Relaxed point defects in HgIn2O4 (Fd-3m)

Each is one defect in a periodic cell, named by the atoms that it adds and removes. Nearby atoms may have rearranged, and its site needn't be the most stable one. Unless it was free, the lattice is the bulk crystal's, which may come from another functional.

One O vacancy (Hg12In24O47, charge +2), relaxed in r2SCAN+rVV10:
83
Lattice="-9.2482 -4.6241 4.6241 -4.6241 4.6241 9.2482 -4.6241 9.2482 -4.6241" pbc="T T T"
In -4.632 6.9 -2.311
O -6.797 7.063 -2.18
O -4.743 7.089 -0.158
O -11.412 4.467 -0.144
O -6.781 9.103 -0.137
In -2.34 2.332 0.002
In -9.25 4.633 0.022
In -6.91 6.936 -0.012
O -7.093 4.782 0.144
O -4.486 2.157 0.16
O -9.116 6.816 0.195
Hg -13.027 5.487 0.848
Hg -8.088 1.149 1.139
Hg -8.071 10.428 1.112
O -4.489 0.129 2.178
O -11.717 2.164 2.158
O -2.446 2.16 2.176
O -9.118 4.815 2.197
O -6.962 6.794 2.162
In -2.335 -0.009 2.323
In -4.622 2.296 2.327
In -6.907 4.611 2.297
In -9.044 6.952 2.335
O -6.799 2.451 2.444
O -9.465 9.039 2.421
O -9.392 -0.136 2.459
O -14.019 4.467 2.464
O -4.747 4.458 2.458
Hg -5.792 -1.162 3.457
Hg -10.423 3.445 3.454
Hg -5.707 8.118 3.511
O -9.46 7.049 4.417
O -11.454 9.04 4.41
O -9.402 -2.149 4.473
O -11.415 -0.136 4.482
O -4.789 2.446 4.5
O -6.798 4.505 4.461
In -9.248 0.014 4.626
In -6.959 2.337 4.595
In -13.855 4.634 4.626
In -4.623 4.62 4.625
In -9.262 9.239 4.612
O -7.108 9.359 4.749
O -7.068 0.136 4.811
O -9.115 2.175 4.758
O -11.68 4.815 4.757
O -13.681 6.817 4.759
In -11.542 6.952 4.831
O -9.123 11.405 4.753
Hg -12.738 1.149 5.787
Hg -8.059 5.739 5.815
Hg -12.765 10.428 5.804
O -9.064 0.136 6.806
O -7.098 2.289 6.776
O -13.732 4.781 6.782
O -4.471 4.781 6.804
O -9.126 9.359 6.767
In -6.928 0.205 6.947
In -9.28 2.338 6.914
O -11.714 6.794 6.914
In -6.94 9.243 6.934
In -11.58 4.61 6.968
In -13.888 6.934 6.966
O -11.431 2.45 7.075
O -9.415 4.506 7.076
O -16.056 7.063 7.079
O -6.801 7.078 7.073
O -14.012 9.102 7.095
Hg -10.418 -1.162 8.083
Hg -5.767 3.517 8.107
Hg -10.365 8.119 8.169
O -9.375 2.446 9.085
O -11.418 4.458 9.127
O -14.034 7.088 9.132
In -16.186 6.9 9.243
In -11.548 2.296 9.252
In -9.251 4.62 9.251
O -11.696 0.13 9.386
O -13.715 2.157 9.388
O -7.072 4.78 9.403
O -11.698 2.16 11.429
In -11.552 -0.009 11.54
In -13.872 2.333 11.535

One Hg vacancy (Hg11In24O48, charge -2), relaxed in r2SCAN+rVV10:
83
Lattice="-9.2482 -4.6241 4.6241 -4.6241 4.6241 9.2482 -4.6241 9.2482 -4.6241" pbc="T T T"
In -4.621 6.985 -2.321
In -6.896 9.254 -2.316
O -6.815 7.061 -2.163
O -11.392 4.456 -0.171
O -4.781 7.053 -0.118
O -6.818 9.097 -0.123
In -2.262 2.302 0.008
In -9.296 4.625 0.007
In -6.943 6.931 0.002
O -4.466 2.177 0.134
O -7.098 4.751 0.142
O -9.093 6.794 0.137
Hg -8.105 1.162 1.162
Hg -8.092 10.402 1.164
O -4.472 0.136 2.175
O -11.698 2.155 2.173
O -2.473 2.181 2.179
O -9.089 4.748 2.183
O -7.1 6.791 2.181
In -4.621 2.308 2.309
In -6.939 4.623 2.311
In -9.298 6.923 2.306
In -11.568 9.199 2.3
O -9.394 -0.126 2.433
O -6.785 2.451 2.452
O -14.045 4.457 2.484
O -4.769 4.487 2.457
O -11.396 7.099 2.475
O -9.376 9.117 2.456
Hg -5.784 -1.181 3.486
Hg -10.426 3.468 3.451
Hg -5.794 8.097 3.467
O -9.414 -2.143 4.454
O -11.435 -0.128 4.478
O -4.767 2.457 4.478
O -6.793 4.476 4.484
O -9.375 7.083 4.501
O -11.419 9.115 4.494
In -9.239 -0.045 4.628
In -6.936 2.309 4.629
In -13.872 4.624 4.582
In -4.617 4.626 4.625
In -11.571 6.921 4.571
In -9.253 9.25 4.622
O -7.066 0.159 4.75
O -9.109 2.156 4.76
O -11.694 4.747 4.783
O -13.738 6.794 4.78
O -7.077 9.413 4.759
O -9.117 11.405 4.758
Hg -12.707 1.161 5.765
Hg -8.09 5.791 5.777
Hg -12.709 10.402 5.78
O -9.12 0.159 6.801
O -7.071 2.154 6.8
O -13.732 4.752 6.778
O -4.493 4.758 6.774
O -11.693 6.792 6.771
O -9.113 9.414 6.797
In -9.241 2.309 6.932
In -11.562 4.624 6.933
In -13.871 6.933 6.93
In -6.94 9.249 6.932
In -16.189 9.256 6.978
O -11.419 2.451 7.085
O -9.388 4.477 7.076
O -16.036 7.063 7.056
O -6.812 7.085 7.059
O -13.996 9.1 7.059
Hg -10.384 -1.178 8.082
Hg -5.762 3.475 8.105
Hg -10.406 8.095 8.079
O -9.392 2.457 9.102
O -11.412 4.488 9.102
O -13.992 7.053 9.091
In -11.56 2.309 9.249
In -16.195 6.983 9.249
In -9.244 4.626 9.252
O -11.695 0.137 9.4
O -13.735 2.178 9.402
O -7.095 4.755 9.379
O -11.692 2.183 11.397
In -13.863 2.305 11.605

One In vacancy (Hg12In23O48, charge -3), relaxed in r2SCAN+rVV10:
83
Lattice="-9.2482 -4.6241 4.6241 -4.6241 4.6241 9.2482 -4.6241 9.2482 -4.6241" pbc="T T T"
In -4.625 6.908 -2.341
O -6.818 7.102 -2.157
O -11.386 4.488 -0.164
O -4.782 7.1 -0.127
O -6.817 9.111 -0.131
In -2.299 2.295 0.012
In -9.224 4.621 -0.027
In -6.938 6.934 -0.002
O -7.056 4.757 0.127
O -9.093 6.768 0.123
O -4.476 2.167 0.151
Hg -8.17 1.146 1.145
Hg -12.703 5.709 1.168
Hg -8.126 10.404 1.287
O -9.087 4.754 2.134
O -4.492 0.14 2.18
O -11.669 2.201 2.201
O -2.442 2.189 2.188
O -7.055 6.768 2.152
O -9.465 9.028 2.174
In -2.315 0.016 2.331
In -4.62 2.314 2.31
In -6.93 4.607 2.291
In -9.247 6.96 2.337
In -11.528 9.259 2.342
O -6.798 2.436 2.434
O -4.752 4.487 2.439
O -11.451 7.047 2.419
O -9.369 -0.169 2.482
O -14.032 4.489 2.487
Hg -5.769 -1.143 3.546
Hg -10.415 3.534 3.454
Hg -5.918 8.086 3.499
O -9.462 6.834 4.411
O -11.708 9.026 4.403
O -9.372 -2.19 4.492
O -11.383 -0.17 4.499
O -4.763 2.462 4.468
O -6.787 4.491 4.467
In -9.24 0.001 4.624
In -6.938 2.33 4.612
In -13.898 4.621 4.648
In -4.619 4.626 4.618
In -11.535 6.958 4.622
O -7.099 0.171 4.75
O -9.113 2.191 4.752
O -11.737 4.753 4.783
O -13.749 6.767 4.78
O -6.792 9.463 4.845
O -9.04 11.646 4.833
Hg -12.721 1.144 5.694
Hg -12.581 10.405 5.749
Hg -8.112 5.909 5.754
O -9.118 0.173 6.765
O -7.095 2.208 6.772
O -13.743 4.755 6.815
O -4.466 4.76 6.786
O -11.72 6.767 6.817
In -9.255 2.332 6.927
In -11.579 4.607 6.939
In -13.875 6.932 6.934
In -6.96 9.239 6.908
O -11.433 2.435 7.069
O -9.403 4.493 7.081
O -6.767 7.041 7.1
O -16.03 7.1 7.053
O -14.002 9.11 7.054
O -9.021 9.466 7.09
Hg -10.375 8.086 7.948
Hg -10.314 -1.142 8.099
Hg -5.751 3.353 8.117
O -9.398 2.461 9.104
O -11.427 4.486 9.116
O -13.999 7.099 9.09
In -11.556 2.312 9.246
In -9.249 4.626 9.249
In -16.214 6.906 9.245
O -11.688 0.139 9.375
O -13.715 2.165 9.389
O -7.08 4.759 9.404
O -11.679 2.187 11.424
In -11.54 0.013 11.553
In -13.856 2.296 11.566

One In vacancy (Hg12In23O48, charge -2, atomic moments summing to 0.9 μB), relaxed in r2SCAN+rVV10:
83
Lattice="-9.2482 -4.6241 4.6241 -4.6241 4.6241 9.2482 -4.6241 9.2482 -4.6241" pbc="T T T"
In -4.628 6.914 -2.34
O -6.819 7.098 -2.16
O -11.396 4.485 -0.16
O -4.78 7.092 -0.135
O -6.813 9.111 -0.131
In -2.299 2.301 0.011
In -9.233 4.62 -0.019
In -6.939 6.932 -0.002
O -4.478 2.17 0.145
O -7.063 4.754 0.126
O -9.097 6.774 0.129
Hg -8.148 1.149 1.149
Hg -12.705 5.733 1.167
Hg -8.118 10.409 1.259
O -9.092 4.756 2.144
O -4.489 0.143 2.176
O -11.681 2.192 2.189
O -2.445 2.186 2.185
O -7.057 6.771 2.156
O -9.448 9.041 2.203
In -2.316 0.015 2.327
In -4.621 2.315 2.309
In -6.933 4.607 2.295
In -9.247 6.953 2.334
In -11.53 9.259 2.337
O -6.796 2.439 2.44
O -4.756 4.487 2.442
O -11.441 7.056 2.43
O -9.373 -0.162 2.475
O -14.03 4.487 2.476
Hg -5.771 -1.144 3.526
Hg -10.415 3.508 3.457
Hg -5.893 8.08 3.489
O -9.448 6.865 4.426
O -11.672 9.039 4.42
O -9.375 -2.184 4.491
O -11.39 -0.162 4.494
O -4.761 2.462 4.473
O -6.789 4.492 4.472
In -9.239 0 4.624
In -6.937 2.327 4.615
In -13.891 4.62 4.64
In -4.619 4.628 4.618
In -11.54 6.951 4.625
O -7.091 0.166 4.755
O -9.109 2.186 4.756
O -11.728 4.754 4.779
O -13.743 6.772 4.777
O -6.82 9.449 4.83
O -9.055 11.617 4.818
Hg -12.717 1.149 5.715
Hg -8.106 5.886 5.762
Hg -12.605 10.407 5.756
O -9.111 0.166 6.774
O -7.089 2.202 6.778
O -13.744 4.753 6.81
O -4.472 4.762 6.788
O -11.717 6.769 6.816
In -9.252 2.327 6.928
In -11.576 4.605 6.938
In -13.876 6.931 6.934
In -6.953 9.241 6.914
O -11.427 2.437 7.072
O -9.397 4.492 7.078
O -6.772 7.048 7.095
O -16.034 7.096 7.054
O -14.001 9.11 7.06
O -9.038 9.451 7.054
Hg -10.384 8.083 7.97
Hg -10.335 -1.144 8.096
Hg -5.757 3.38 8.11
O -9.391 2.46 9.106
O -11.423 4.485 9.113
O -14.007 7.091 9.093
In -11.554 2.312 9.248
In -9.247 4.628 9.248
In -16.213 6.912 9.243
O -11.69 0.141 9.378
O -13.719 2.169 9.389
O -7.078 4.762 9.398
O -11.682 2.184 11.423
In -11.544 0.013 11.553
In -13.856 2.301 11.566

One interstitial O atom (Hg12In24O49, charge -2), loosely relaxed in r2SCAN+rVV10:
85
Lattice="-9.2482 -4.6241 4.6241 -4.6241 4.6241 9.2482 -4.6241 9.2482 -4.6241" pbc="T T T"
In -4.645 6.912 -2.308
O -6.832 7.056 -2.159
O -4.816 7.09 -0.153
O -6.824 9.087 -0.165
O -11.46 4.484 -0.146
O -4.439 2.159 0.048
In -2.248 2.286 -0.041
In -9.287 4.598 -0.016
In -6.981 6.9 0.01
O -7.115 4.718 0.126
O -9.14 6.748 0.173
Hg -8.127 10.252 1.045
Hg -8.095 1.23 1.178
Hg -12.669 5.815 1.211
O -4.482 0.128 2.084
O -2.419 2.14 2.094
O -11.707 2.181 2.185
In -4.624 2.333 2.181
O -9.139 4.663 2.169
O -7.089 6.693 2.164
In -11.497 0.026 2.346
In -2.327 -0.025 2.262
In -6.962 4.544 2.313
O -4.793 4.534 2.32
O -14.04 4.47 2.434
In -9.294 6.773 2.402
In -11.337 9.455 2.368
O -9.336 -0.15 2.464
O -6.788 2.413 2.506
O -11.452 7.141 2.477
O -9.218 8.788 2.631
Hg -5.888 8.067 3.406
Hg -5.724 -1.136 3.476
Hg -10.426 3.393 3.586
O -4.612 2.581 4.207
O -9.338 -2.19 4.452
O -11.321 -0.15 4.504
O -6.742 4.493 4.48
In -4.561 4.659 4.523
O -11.376 9.138 4.529
In -9.109 -0.032 4.634
In -13.91 4.636 4.596
O -9.456 6.948 4.621
In -11.625 6.978 4.617
O -9.042 2.134 4.713
O -11.758 4.779 4.742
O -13.786 6.801 4.742
In -9.186 9.146 4.693
O -6.971 0.166 4.816
In -6.721 2.338 4.809
O -7.016 9.376 4.82
O -9.111 11.34 4.839
Hg -12.723 1.126 5.661
Hg -12.772 10.427 5.708
Hg -8.052 5.677 5.826
O -5.202 1.831 6.543
O -4.47 4.827 6.712
O -9.031 0.106 6.795
O -13.799 4.768 6.767
O -11.793 6.819 6.788
In -9.435 2.262 6.872
O -7.433 2.352 6.89
In -11.643 4.656 6.932
In -13.952 6.944 6.914
O -9.056 9.355 6.866
O -9.513 4.49 7.031
O -11.541 2.475 7.059
O -16.058 7.1 7.082
O -6.777 7.09 7.058
O -14.031 9.129 7.063
Hg -10.427 -1.128 8.003
Hg -5.735 3.431 8.05
Hg -10.448 8.067 8.053
O -9.468 2.462 9.091
O -11.437 4.535 9.096
O -14.048 7.062 9.099
In -9.232 4.604 9.162
In -16.233 6.929 9.228
O -11.651 0.201 9.348
O -13.74 2.214 9.341
In -11.594 2.374 9.263
O -7.053 4.736 9.33
O -11.68 2.197 11.426
In -11.588 -0.003 11.533
In -13.859 2.317 11.522

One interstitial O atom (Hg12In24O49, charge -1, atomic moments summing to 0.9 μB), loosely relaxed in r2SCAN+rVV10:
85
Lattice="-9.2482 -4.6241 4.6241 -4.6241 4.6241 9.2482 -4.6241 9.2482 -4.6241" pbc="T T T"
In -4.637 6.915 -2.313
O -6.823 7.057 -2.164
O -4.808 7.089 -0.153
O -11.444 4.482 -0.146
O -6.839 9.098 -0.145
In -2.26 2.301 -0.033
In -9.271 4.598 -0.016
In -6.97 6.904 0.007
O -4.446 2.154 0.056
O -7.1 4.721 0.133
O -9.129 6.754 0.159
Hg -8.164 10.311 1.094
Hg -8.094 1.224 1.176
Hg -12.677 5.808 1.206
O -4.484 0.116 2.091
O -2.426 2.141 2.105
O -11.702 2.177 2.181
In -4.622 2.308 2.195
O -9.125 4.679 2.169
O -7.077 6.704 2.165
In -11.504 0.019 2.335
In -2.329 -0.022 2.284
In -6.952 4.552 2.317
O -14.038 4.473 2.436
O -4.779 4.494 2.365
In -9.272 6.804 2.369
In -11.395 9.415 2.363
O -9.34 -0.156 2.457
O -6.776 2.412 2.51
O -11.426 7.143 2.463
O -9.197 8.863 2.55
Hg -5.853 8.058 3.424
Hg -5.743 -1.153 3.464
Hg -10.424 3.404 3.561
O -4.591 2.502 4.262
O -9.344 -2.19 4.457
O -11.334 -0.143 4.499
O -6.735 4.474 4.49
O -11.365 9.137 4.51
In -9.122 -0.032 4.622
In -13.91 4.636 4.599
In -4.559 4.632 4.552
In -11.604 6.968 4.609
O -9.426 6.99 4.565
O -9.051 2.136 4.716
O -11.748 4.78 4.74
O -13.77 6.802 4.737
In -9.182 9.174 4.669
O -6.97 0.169 4.819
In -6.77 2.332 4.778
O -7.02 9.379 4.802
O -9.104 11.358 4.82
Hg -12.744 1.113 5.671
Hg -12.764 10.432 5.717
Hg -8.06 5.697 5.82
O -5.303 1.902 6.592
O -4.469 4.805 6.73
O -9.049 0.11 6.785
O -13.794 4.769 6.767
O -11.774 6.817 6.778
O -9.06 9.359 6.846
In -9.447 2.261 6.867
O -7.421 2.325 6.895
In -11.638 4.653 6.928
In -13.939 6.941 6.906
O -9.496 4.48 7.024
O -11.546 2.469 7.057
O -16.071 7.08 7.067
O -6.781 7.084 7.06
O -14.028 9.118 7.06
Hg -10.421 -1.136 8.015
Hg -10.439 8.074 8.05
Hg -5.776 3.487 8.114
O -9.46 2.453 9.077
O -11.439 4.526 9.092
O -14.04 7.061 9.089
In -9.245 4.603 9.167
In -16.218 6.932 9.234
In -11.595 2.363 9.26
O -7.066 4.75 9.35
O -11.654 0.183 9.356
O -13.739 2.188 9.351
O -11.686 2.188 11.421
In -11.581 -0.003 11.54
In -13.865 2.305 11.527

One interstitial Hg atom (Hg13In24O48, charge +2), loosely relaxed in r2SCAN+rVV10:
85
Lattice="-9.2482 -4.6241 4.6241 -4.6241 4.6241 9.2482 -4.6241 9.2482 -4.6241" pbc="T T T"
In -2.343 4.64 -2.309
In -4.611 6.985 -2.318
O -6.785 7.088 -2.156
O -6.794 9.052 -0.168
O -11.388 4.576 -0.144
O -4.702 7.131 -0.145
In -2.353 2.282 -0.022
In -9.213 4.608 0.039
In -6.816 6.867 0.005
O -4.527 2.12 0.143
O -7.062 4.752 0.145
O -9.021 6.873 0.161
Hg -8.074 1.101 1.204
Hg -12.724 5.866 1.163
Hg -7.285 10.29 1.433
In -2.299 -0.004 2.247
O -11.695 2.199 2.239
O -2.489 2.154 2.155
O -9.11 4.814 2.178
O -7.065 6.826 2.156
O -4.497 0.103 2.252
In -4.66 2.345 2.269
In -6.94 4.644 2.325
O -9.434 -0.165 2.439
O -6.829 2.475 2.45
In -9.224 6.951 2.383
O -9.367 9.142 2.371
O -14.02 4.533 2.453
O -4.78 4.494 2.454
O -11.396 7.106 2.469
Hg -5.745 -1.949 3.247
Hg -10.381 3.505 3.508
Hg -5.771 8.135 3.484
O -9.428 -2.206 4.438
O -11.443 -0.182 4.475
O -4.811 2.43 4.465
O -6.832 4.504 4.486
O -9.365 7.165 4.507
O -11.39 9.165 4.473
In -9.27 -0.04 4.604
Hg -4.804 0.19 4.621
In -7.04 2.366 4.611
In -4.662 4.593 4.624
In -13.782 4.663 4.591
In -11.536 7 4.645
In -9.226 9.331 4.595
O -7.087 0.134 4.765
O -9.165 2.132 4.756
O -11.654 4.84 4.767
O -13.729 6.844 4.81
O -7.066 9.463 4.753
O -9.066 11.49 4.768
Hg -12.713 1.104 5.747
Hg -12.697 10.45 5.742
Hg -8.174 5.755 5.793
O -9.151 0.122 6.777
O -7.132 2.177 6.782
O -13.759 4.842 6.774
O -4.526 4.758 6.786
O -11.65 6.836 6.806
O -9.122 9.452 6.772
In -9.297 2.296 6.925
In -11.566 4.658 6.932
In -7 0.016 6.959
O -11.463 2.48 7.003
In -13.763 7.031 6.996
O -9.413 4.457 7.093
O -6.892 7.092 7.062
O -14.043 9.201 7.102
O -15.975 7.176 7.241
Hg -10.429 -1.192 8.067
Hg -5.814 3.423 8.073
Hg -10.304 8.118 8.08
In -11.651 2.276 9.118
O -9.468 2.417 9.11
O -11.463 4.454 9.089
O -13.972 7.099 9.151
O -13.802 2.139 9.347
In -9.304 4.581 9.27
O -11.742 0.107 9.378
O -7.137 4.733 9.364
In -16.133 7.02 9.378
O -11.864 2.185 11.262
In -11.627 0 11.539
In -14.014 2.294 11.505

One interstitial In atom (Hg12In25O48, charge +3), loosely relaxed in r2SCAN+rVV10:
85
Lattice="-9.2482 -4.6241 4.6241 -4.6241 4.6241 9.2482 -4.6241 9.2482 -4.6241" pbc="T T T"
In -2.342 4.641 -2.309
In -4.62 6.995 -2.299
O -6.794 7.107 -2.138
O -7.072 9.083 -0.161
O -11.39 4.602 -0.136
O -4.739 7.182 -0.115
In -2.364 2.275 -0.031
In -9.226 4.632 0.049
In -6.838 6.888 0.012
O -4.546 2.087 0.147
O -7.088 4.786 0.14
O -9.075 7.067 0.15
Hg -8.069 1.091 1.203
Hg -12.736 5.876 1.19
Hg -7.137 10.369 1.416
O -2.501 2.151 2.145
In -2.314 0.003 2.238
O -9.114 4.847 2.171
O -7.079 6.841 2.152
O -9.364 9.175 2.224
O -11.703 2.208 2.269
In -4.673 2.34 2.257
In -6.939 4.657 2.326
O -9.427 -0.194 2.425
O -4.533 0.098 2.395
O -6.834 2.485 2.444
In -9.228 6.968 2.399
O -4.777 4.474 2.461
O -14.052 4.554 2.501
O -11.396 7.113 2.489
Hg -5.813 -2.006 3.224
Hg -10.356 3.505 3.523
Hg -5.759 8.128 3.506
O -9.425 -2.231 4.421
O -11.43 -0.192 4.473
O -4.797 2.274 4.475
O -6.816 4.48 4.487
O -9.341 7.209 4.504
O -11.357 9.189 4.462
In -9.23 -0.074 4.573
In -4.753 0.148 4.634
In -7.036 2.353 4.6
In -4.652 4.523 4.626
In -13.743 4.686 4.604
In -9.203 9.368 4.569
O -6.921 0.112 4.739
O -9.144 2.087 4.732
In -11.512 7.022 4.665
O -7.057 9.484 4.747
O -11.624 4.856 4.77
O -13.72 6.859 4.832
O -9.06 11.517 4.781
Hg -12.718 1.089 5.721
Hg -12.684 10.455 5.733
Hg -8.185 5.739 5.785
O -9.125 0.1 6.733
O -7.137 2.169 6.767
O -4.536 4.716 6.776
O -13.761 4.858 6.776
O -11.621 6.838 6.822
O -9.123 9.469 6.77
In -9.3 2.281 6.909
In -11.555 4.652 6.935
In -6.992 0.018 6.957
O -11.465 2.468 6.977
In -13.716 7.059 7.035
O -9.407 4.44 7.094
O -6.911 7.087 7.056
O -14.038 9.231 7.119
O -15.942 7.194 7.287
Hg -10.405 -1.203 8.037
Hg -5.838 3.41 8.082
Hg -10.28 8.143 8.095
In -11.67 2.237 9.084
O -9.479 2.395 9.104
O -11.473 4.424 9.09
O -13.96 7.123 9.181
O -13.817 2.087 9.323
In -9.329 4.555 9.285
O -11.741 0.059 9.369
O -7.174 4.719 9.375
In -16.121 7.043 9.415
O -11.901 2.162 11.221
In -11.637 -0.012 11.534
In -14.045 2.258 11.478

O in place of one Hg atom (Hg11In24O49, charge +2), loosely relaxed in r2SCAN+rVV10:
84
Lattice="-9.2482 -4.6241 4.6241 -4.6241 4.6241 9.2482 -4.6241 9.2482 -4.6241" pbc="T T T"
In -4.597 6.837 -2.36
O -6.706 7.154 -2.247
O -4.705 7.153 -0.253
O -6.71 9.136 -0.215
O -11.415 4.448 -0.142
In -6.886 6.949 -0.062
In -2.29 2.32 0.013
In -9.274 4.646 0.018
O -7.077 4.805 0.105
O -9.066 6.832 0.135
O -4.449 2.166 0.155
Hg -8.073 10.461 1.109
Hg -8.093 1.148 1.161
O -12.852 5.668 1.544
O -6.964 6.832 2.112
O -4.512 0.146 2.185
O -11.713 2.148 2.159
O -2.438 2.172 2.195
O -9.091 4.814 2.176
In -2.381 0.034 2.299
In -4.627 2.32 2.31
In -6.892 4.64 2.269
O -13.704 4.799 2.339
O -12.095 6.433 2.263
In -9.075 6.952 2.275
O -9.388 -0.156 2.447
O -6.795 2.479 2.425
O -4.735 4.492 2.437
O -9.471 9.035 2.377
Hg -10.411 3.473 3.436
Hg -5.833 -1.164 3.482
Hg -5.718 8.065 3.56
O -6.789 4.524 4.436
O -9.48 7.017 4.359
O -11.464 9.01 4.376
O -9.401 -2.152 4.489
O -11.433 -0.132 4.458
O -4.785 2.451 4.476
In -9.252 -0.001 4.623
In -6.966 2.358 4.584
In -4.609 4.625 4.618
In -9.268 9.203 4.581
O -9.126 2.177 4.747
In -13.843 4.638 4.724
In -11.57 6.907 4.746
O -7.117 9.368 4.73
O -9.135 11.373 4.741
O -7.078 0.171 4.784
O -11.69 4.761 4.803
O -13.717 6.795 4.806
Hg -12.684 1.167 5.774
Hg -8.063 5.751 5.792
Hg -12.753 10.405 5.783
O -9.13 9.316 6.743
O -9.085 0.156 6.797
O -7.087 2.276 6.77
O -4.478 4.754 6.778
In -6.944 0.17 6.914
In -9.264 2.349 6.911
O -13.726 4.77 6.852
O -11.701 6.797 6.863
In -6.934 9.212 6.907
In -11.564 4.62 6.994
In -13.87 6.941 6.986
In -16.19 9.246 6.965
O -11.421 2.452 7.093
O -9.399 4.514 7.081
O -16.044 7.049 7.07
O -6.793 7.056 7.065
O -13.992 9.114 7.089
Hg -10.386 -1.143 8.102
Hg -5.748 3.534 8.116
Hg -10.378 8.067 8.164
O -9.354 2.455 9.091
O -11.404 4.465 9.141
O -14.019 7.082 9.137
In -16.197 6.927 9.241
In -11.53 2.294 9.269
In -9.244 4.628 9.255
O -11.682 0.126 9.414
O -13.698 2.156 9.425
O -7.072 4.772 9.415
O -11.678 2.16 11.425
In -13.845 2.29 11.599

O in place of one Hg atom (Hg11In24O49, charge -2), loosely relaxed in r2SCAN+rVV10:
84
Lattice="-9.2482 -4.6241 4.6241 -4.6241 4.6241 9.2482 -4.6241 9.2482 -4.6241" pbc="T T T"
In -4.661 6.839 -2.293
O -6.817 7.054 -2.155
O -11.375 4.481 -0.196
O -4.784 7.063 -0.13
O -6.798 9.096 -0.141
In -2.204 2.282 0.033
In -9.286 4.63 -0.001
In -6.948 6.927 0.016
O -4.424 2.188 0.14
O -7.091 4.757 0.143
O -9.09 6.802 0.127
Hg -8.092 1.176 1.154
Hg -8.092 10.425 1.168
O -13.322 5.145 1.53
O -4.536 0.144 2.175
O -11.745 2.144 2.203
O -2.46 2.145 2.2
O -9.091 4.755 2.175
O -7.103 6.802 2.18
In -2.392 -0.031 2.328
In -4.62 2.326 2.303
In -6.941 4.636 2.317
In -9.309 6.927 2.292
In -11.558 9.233 2.303
O -9.388 -0.109 2.422
O -4.765 4.503 2.447
O -9.362 9.122 2.448
O -6.781 2.471 2.452
O -14.092 4.382 2.5
O -11.396 7.136 2.459
Hg -10.434 3.48 3.426
Hg -5.845 -1.195 3.524
Hg -5.82 8.088 3.51
O -9.373 -2.095 4.438
O -11.426 -0.135 4.481
O -4.751 2.471 4.469
O -6.776 4.497 4.483
In -11.592 6.921 4.545
O -9.39 7.064 4.483
O -11.411 9.117 4.493
In -9.23 -0.005 4.618
In -6.924 2.338 4.635
In -4.602 4.639 4.618
In -9.244 9.225 4.61
In -13.886 4.607 4.672
O -7.06 0.196 4.757
O -9.102 2.187 4.753
O -11.725 4.745 4.77
O -13.762 6.768 4.778
O -7.081 9.435 4.769
O -9.139 11.383 4.797
Hg -12.737 10.38 5.743
Hg -12.674 1.147 5.776
Hg -8.078 5.823 5.775
O -11.707 6.795 6.749
O -9.113 0.188 6.799
O -7.049 2.185 6.809
O -13.73 4.749 6.823
O -4.476 4.765 6.767
O -9.11 9.322 6.797
In -9.221 2.338 6.926
In -11.55 4.636 6.926
In -13.877 6.93 6.947
In -6.929 9.229 6.934
In -16.174 9.256 6.956
O -11.406 2.467 7.071
O -9.383 4.501 7.071
O -16.039 7.063 7.075
O -6.78 7.067 7.078
O -13.98 9.097 7.054
Hg -10.359 -1.169 8.056
Hg -5.716 3.515 8.136
Hg -10.436 8.036 8.113
O -9.381 2.477 9.095
O -11.408 4.501 9.09
O -14.011 7.064 9.107
In -11.549 2.319 9.236
In -9.248 4.646 9.242
In -16.221 7.02 9.281
O -11.678 0.143 9.384
O -13.718 2.185 9.398
O -7.097 4.744 9.415
O -11.672 2.183 11.379
In -13.838 2.316 11.6

O in place of one Hg atom (Hg11In24O49, charge +1, atomic moments summing to 0.9 μB), loosely relaxed in r2SCAN+rVV10:
84
Lattice="-9.2482 -4.6241 4.6241 -4.6241 4.6241 9.2482 -4.6241 9.2482 -4.6241" pbc="T T T"
In -4.603 6.866 -2.349
O -6.731 7.147 -2.242
O -11.407 4.468 -0.177
O -4.749 7.115 -0.221
O -6.745 9.119 -0.183
In -6.917 6.939 -0.064
In -2.254 2.331 0.001
In -9.299 4.643 0.001
O -4.424 2.168 0.142
O -7.102 4.791 0.094
O -9.095 6.83 0.138
Hg -8.093 1.145 1.148
Hg -8.078 10.471 1.119
O -12.895 5.588 1.679
O -6.971 6.816 2.114
O -4.482 0.149 2.175
O -11.714 2.17 2.152
O -2.43 2.194 2.192
O -9.105 4.805 2.17
In -2.341 0.049 2.31
In -4.611 2.321 2.3
In -6.908 4.629 2.257
In -9.082 6.946 2.283
O -9.392 -0.135 2.418
O -6.781 2.468 2.413
O -4.748 4.493 2.434
O -12.131 6.38 2.373
O -9.462 9.047 2.385
O -13.777 4.705 2.476
Hg -10.418 3.466 3.436
Hg -5.825 -1.152 3.459
Hg -5.738 8.075 3.572
O -11.448 -0.107 4.442
O -6.8 4.512 4.425
O -9.46 7.047 4.38
O -11.451 9.017 4.386
O -9.395 -2.139 4.472
O -4.789 2.451 4.466
In -9.256 -0.023 4.604
In -6.965 2.346 4.572
In -4.615 4.629 4.609
In -9.266 9.233 4.578
O -9.124 2.159 4.732
In -13.854 4.612 4.748
In -11.564 6.9 4.749
O -7.114 9.409 4.717
O -9.137 11.4 4.74
O -7.074 0.162 4.775
O -11.684 4.746 4.816
O -13.715 6.782 4.816
Hg -12.685 1.158 5.772
Hg -8.053 5.768 5.789
Hg -12.751 10.412 5.78
O -9.124 9.345 6.738
O -9.091 0.155 6.791
O -7.089 2.272 6.754
O -4.478 4.758 6.758
In -6.949 0.162 6.913
In -9.265 2.342 6.894
O -13.714 4.763 6.868
O -11.683 6.793 6.866
In -6.927 9.234 6.896
In -11.549 4.621 6.997
In -13.862 6.94 6.987
O -6.8 7.08 7.044
In -16.184 9.248 6.962
O -11.424 2.451 7.087
O -9.383 4.507 7.069
O -16.032 7.043 7.055
O -13.973 9.112 7.059
Hg -10.365 -1.151 8.116
Hg -5.744 3.544 8.094
Hg -10.357 8.087 8.161
O -9.347 2.455 9.07
O -11.374 4.465 9.141
O -14.005 7.081 9.126
In -9.216 4.625 9.245
In -16.196 6.976 9.234
In -11.527 2.296 9.26
O -11.687 0.128 9.405
O -13.697 2.161 9.42
O -7.05 4.778 9.413
O -11.671 2.168 11.407
In -13.843 2.301 11.609
